Relaxed structures: Fddd TiSi2(001) on Fd-3m SrPd2(111)

4 cells of TiSi2(001) on 3 of SrPd2(111), with [1-10] along [1-21]; the film is strained by +1.0% and +0.4% in the plane and +0.0% along its normal. The learned potential PET-MAD placed the film on the substrate, for up to three pairs of terminations. DFT then relaxed up to 6 Å on each side of the interface, with the rest of the substrate held and the rest of the film rigid, and the same atoms of each slab alone.

The interface (36 Pd, 48 Si, 18 Sr and 24 Ti atoms), relaxed in r2SCAN+rVV10:
126
Lattice="0 9.594 0 -8.3087 -4.797 0 0 0 38.4" pbc="T T F"
Sr -8.306 -1.597 6.509
Sr -2.767 -1.597 6.509
Sr -5.537 3.2 6.509
Pd -6.935 -4.004 8.123
Pd -5.54 -1.583 8.121
Pd -6.914 0.796 8.121
Pd -4.166 0.793 8.123
Pd -1.375 0.796 8.121
Pd -2.771 3.214 8.121
Pd -4.144 5.593 8.121
Pd -1.396 5.59 8.123
Pd -0.001 8.011 8.121
Sr -2.771 -1.598 9.849
Sr -5.541 3.199 9.849
Sr -0.002 3.199 9.849
Pd -5.537 -3.197 10.367
Pd -8.307 1.6 10.367
Pd -2.768 1.6 10.367
Sr -5.542 -0.001 10.937
Sr -0.003 -0.001 10.937
Sr -2.773 4.796 10.937
Pd -6.924 -2.398 12.621
Pd -4.154 -2.399 12.621
Pd -2.77 0 12.621
Pd -6.924 2.398 12.621
Pd -4.154 2.399 12.621
Pd -1.385 2.398 12.621
Pd -5.539 4.797 12.621
Pd 0 4.797 12.621
Pd -1.385 7.196 12.621
Sr -8.308 -4.792 14.346
Sr -2.767 4.803 14.322
Sr -5.54 -0.001 14.352
Pd -5.54 3.191 14.833
Pd -8.296 -1.607 14.88
Pd -2.775 -1.585 14.88
Sr -5.536 -3.182 15.386
Sr -2.754 1.589 15.376
Sr -0.003 6.394 15.377
Pd -4.165 3.987 17.03
Pd -5.537 1.62 17.098
Pd -6.899 3.982 17.084
Pd -1.397 3.985 17.099
Pd -2.786 6.387 17.105
Pd -1.354 8.775 17.145
Pd -8.265 -3.203 17.161
Pd -6.917 -0.776 17.158
Pd -4.133 -0.764 17.17
Sr -2.706 1.604 18.634
Sr -0.065 6.348 18.637
Sr -5.502 -3.151 18.655
Pd -3.003 4.654 19.394
Pd -5.555 0.291 19.517
Pd -8.055 4.624 19.48
Si -4.045 0.838 21.329
Ti -5.6 3.131 21.295
Si -2.85 3.096 21.345
Si -6.839 5.589 21.335
Si -0.204 7.914 21.348
Si -7.129 0.599 21.359
Ti -1.357 0.767 21.437
Si -0.129 3.211 21.385
Ti -1.531 5.493 21.433
Si -4.251 5.577 21.354
Si -2.824 7.844 21.395
Ti -5.548 -1.595 21.468
Si -4.932 1.912 23.447
Ti -7.69 -2.877 23.492
Ti -3.541 -0.464 23.5
Si -6.294 -0.407 23.532
Ti -7.683 1.943 23.48
Si -2.129 1.968 23.524
Ti -3.522 4.341 23.498
Si -0.781 4.297 23.547
Si -6.278 4.359 23.452
Si -4.93 6.696 23.543
Si -2.132 6.782 23.544
Si -0.773 9.077 23.506
Si -6.292 -2.82 25.633
Si -4.936 -0.508 25.64
Si -2.131 -0.426 25.63
Ti -3.542 1.932 25.63
Si -0.777 1.893 25.634
Si -6.276 1.982 25.619
Ti -7.678 4.333 25.629
Si -4.937 4.291 25.618
Si -2.138 4.37 25.641
Si -0.769 6.689 25.632
Ti -7.681 -0.463 25.651
Ti -3.531 6.73 25.659
Ti -5.607 0.735 27.745
Ti -1.453 3.134 27.745
Ti -5.607 5.532 27.745
Ti -1.453 7.931 27.745
Si -6.999 -1.699 27.754
Si -4.216 -1.627 27.754
Si -2.845 0.699 27.754
Si -0.062 0.771 27.754
Si -6.999 3.098 27.754
Si -4.216 3.17 27.754
Si -2.845 5.496 27.754
Si -0.062 5.568 27.754
Si -7.014 0.726 29.847
Si -4.199 0.75 29.847
Si -2.86 3.124 29.847
Si -0.045 3.148 29.847
Si -7.014 5.523 29.847
Si -4.199 5.547 29.847
Si -2.86 7.921 29.847
Si -0.045 7.945 29.847
Ti -5.607 -1.661 29.886
Ti -1.453 0.737 29.886
Ti -5.607 3.136 29.886
Ti -1.453 5.534 29.886
Ti -7.686 -2.864 31.966
Ti -3.531 -0.466 31.966
Si -6.353 -0.349 31.955
Si -4.86 1.823 31.952
Ti -7.686 1.933 31.966
Si -2.199 2.049 31.955
Si -0.705 4.221 31.952
Ti -3.531 4.331 31.966
Si -6.353 4.448 31.955
Si -4.86 6.62 31.952
Si -2.199 6.846 31.955
Si -0.705 9.018 31.952

The strained slab of Fddd TiSi2(001) alone (48 Si and 24 Ti atoms), relaxed in r2SCAN+rVV10:
72
Lattice="0 9.594 0 -8.3087 -4.797 0 0 0 24" pbc="T T F"
Ti -5.59 -1.659 6.715
Si -6.945 0.564 6.704
Ti -1.468 0.727 6.714
Si -4.311 0.917 6.704
Si -2.789 2.971 6.706
Ti -5.62 3.153 6.721
Si -0.094 3.242 6.703
Si -6.962 5.421 6.703
Ti -1.44 5.508 6.721
Si -4.27 5.692 6.707
Si -2.745 7.746 6.703
Si -0.114 8.098 6.704
Ti -3.53 -0.466 8.737
Ti -3.53 4.331 8.749
Ti -7.684 -2.865 8.783
Si -6.267 -0.436 8.837
Ti -7.684 1.933 8.75
Si -4.949 1.913 8.838
Si -2.115 1.961 8.837
Si -0.783 4.285 8.832
Si -6.277 4.376 8.832
Si -4.945 6.701 8.837
Si -2.111 6.749 8.838
Si -0.792 9.098 8.837
Si -6.292 -2.818 10.94
Ti -7.684 -0.469 10.945
Si -4.911 -0.509 10.928
Si -2.148 -0.422 10.928
Ti -3.531 1.932 10.944
Si -0.767 1.887 10.94
Si -6.3 1.979 10.932
Ti -7.684 4.335 10.945
Si -4.917 4.283 10.93
Si -2.142 4.38 10.931
Ti -3.528 6.73 10.944
Si -0.759 6.684 10.931
Ti -5.607 0.733 13.044
Ti -1.453 3.132 13.044
Ti -5.607 5.53 13.044
Ti -1.453 7.929 13.044
Si -6.998 -1.701 13.052
Si -4.215 -1.629 13.052
Si -2.844 0.697 13.052
Si -0.061 0.769 13.052
Si -6.998 3.096 13.052
Si -4.215 3.168 13.052
Si -2.844 5.494 13.052
Si -0.061 5.567 13.052
Si -7.013 0.724 15.145
Si -4.199 0.748 15.145
Si -2.859 3.123 15.145
Si -0.044 3.147 15.145
Si -7.013 5.521 15.145
Si -4.199 5.545 15.145
Si -2.859 7.92 15.145
Si -0.044 7.944 15.145
Ti -5.606 -1.663 15.184
Ti -1.452 0.736 15.184
Ti -5.606 3.134 15.184
Ti -1.452 5.533 15.184
Si -4.859 1.821 17.25
Si -0.705 4.22 17.25
Si -4.859 6.618 17.25
Si -0.705 9.017 17.25
Ti -7.685 -2.866 17.264
Ti -3.531 -0.468 17.264
Si -6.353 -0.351 17.253
Ti -7.685 1.931 17.264
Si -2.198 2.047 17.253
Ti -3.531 4.329 17.264
Si -6.353 4.446 17.253
Si -2.198 6.845 17.253

The interface (36 Pd, 48 Si, 18 Sr and 24 Ti atoms), relaxed in r2SCAN+rVV10:
126
Lattice="0 9.594 0 -8.3087 -4.797 0 0 0 40.32" pbc="T T F"
Pd -8.307 -4.793 7.12
Pd -5.538 0.004 7.12
Pd -2.768 4.801 7.12
Sr -5.541 3.192 7.358
Sr -0.002 3.192 7.358
Sr -2.772 7.989 7.358
Pd -5.539 -1.607 9.261
Pd -6.93 0.802 9.263
Pd -4.146 0.801 9.263
Pd -1.391 0.802 9.263
Pd -2.77 3.19 9.261
Pd -6.915 5.598 9.263
Pd -4.161 5.599 9.263
Pd -1.376 5.598 9.263
Pd 0 7.987 9.261
Sr -2.771 -1.601 10.865
Sr -5.541 3.196 10.865
Sr -0.002 3.196 10.865
Pd -5.539 -3.198 11.482
Pd -2.769 1.599 11.482
Pd 0 6.396 11.482
Sr -5.542 -0.003 12.015
Sr -2.772 4.794 12.015
Sr -0.003 9.591 12.015
Pd -6.924 -2.398 13.711
Pd -4.154 -2.399 13.711
Pd -2.77 0 13.711
Pd -6.924 2.398 13.711
Pd -4.154 2.399 13.711
Pd -1.385 2.398 13.711
Pd -5.539 4.797 13.711
Pd 0 4.797 13.711
Pd -1.385 7.196 13.711
Sr -5.543 0.006 15.407
Sr -0.007 0.006 15.402
Sr -2.778 4.801 15.395
Pd -8.302 -1.604 15.934
Pd -2.778 -1.594 15.946
Pd -5.545 3.198 15.932
Sr -5.544 -3.183 16.525
Sr -2.776 1.584 16.537
Sr -0.008 6.408 16.516
Pd -6.967 3.989 18.148
Pd -4.181 4.038 18.135
Pd -1.401 4.037 18.118
Pd -6.924 -0.799 18.169
Pd -4.171 -0.775 18.187
Pd -1.402 -0.778 18.171
Pd -5.558 1.6 18.157
Pd -0.029 1.604 18.164
Pd -2.793 6.408 18.176
Sr -5.614 6.283 19.928
Sr -0.048 6.313 19.915
Sr -2.796 1.954 19.951
Si -0.523 0.994 22.27
Si -5.927 0.745 22.718
Si -1.533 7.456 22.733
Si -4.335 -2.163 22.763
Ti -7.087 -1.851 22.842
Si -4.321 2.695 22.803
Si -1.627 2.983 22.808
Ti -2.986 5.155 22.818
Si -5.658 5.278 22.826
Ti -3.032 0.319 22.883
Ti -7.129 3.028 22.914
Si -0.258 5.264 22.881
Si -6.466 -3.176 24.905
Si -2.285 -0.854 24.922
Ti -5.075 -0.738 24.86
Si -3.659 1.646 24.938
Ti -0.9 1.6 24.882
Si -3.652 6.439 24.935
Si -7.831 -0.713 24.955
Si -6.497 1.635 24.958
Si -7.83 4.048 25.029
Ti -5.06 3.991 24.95
Si -2.307 3.967 24.969
Ti -0.922 6.425 25.017
Si -6.456 -0.818 27.049
Si -3.674 -0.73 27.04
Si -7.819 -3.135 27.056
Ti -5.064 1.631 27.078
Si -2.306 1.582 27.052
Si -7.817 1.655 27.096
Si -6.471 3.994 27.075
Ti -0.907 4.026 27.088
Si -3.674 4.055 27.075
Ti -5.077 6.416 27.063
Si -2.333 6.378 27.094
Ti -0.93 8.815 27.098
Si -5.754 -1.938 29.194
Ti -7.146 0.425 29.186
Si -4.383 0.389 29.194
Si -1.6 0.461 29.194
Ti -2.991 2.823 29.186
Si -0.229 2.787 29.194
Si -5.754 2.86 29.194
Ti -7.146 5.222 29.186
Si -4.383 5.186 29.194
Si -1.6 5.258 29.194
Ti -2.991 7.62 29.186
Si -0.229 7.584 29.194
Ti -7.145 -1.971 31.327
Si -4.398 -1.983 31.287
Si -5.737 0.44 31.287
Ti -2.991 0.427 31.327
Si -0.243 0.416 31.287
Ti -7.145 2.826 31.327
Si -4.398 2.814 31.287
Si -1.583 2.838 31.287
Si -5.737 5.237 31.287
Ti -2.991 5.224 31.327
Si -0.243 5.213 31.287
Si -1.583 7.635 31.287
Si -6.398 -3.284 33.392
Si -2.244 -0.886 33.392
Ti -5.069 -0.776 33.406
Si -7.891 -0.659 33.396
Si -6.398 1.513 33.392
Ti -0.915 1.623 33.406
Si -3.737 1.739 33.396
Si -2.244 3.911 33.392
Ti -5.069 4.021 33.406
Si -7.891 4.138 33.396
Ti -0.915 6.42 33.406
Si -3.737 6.536 33.396
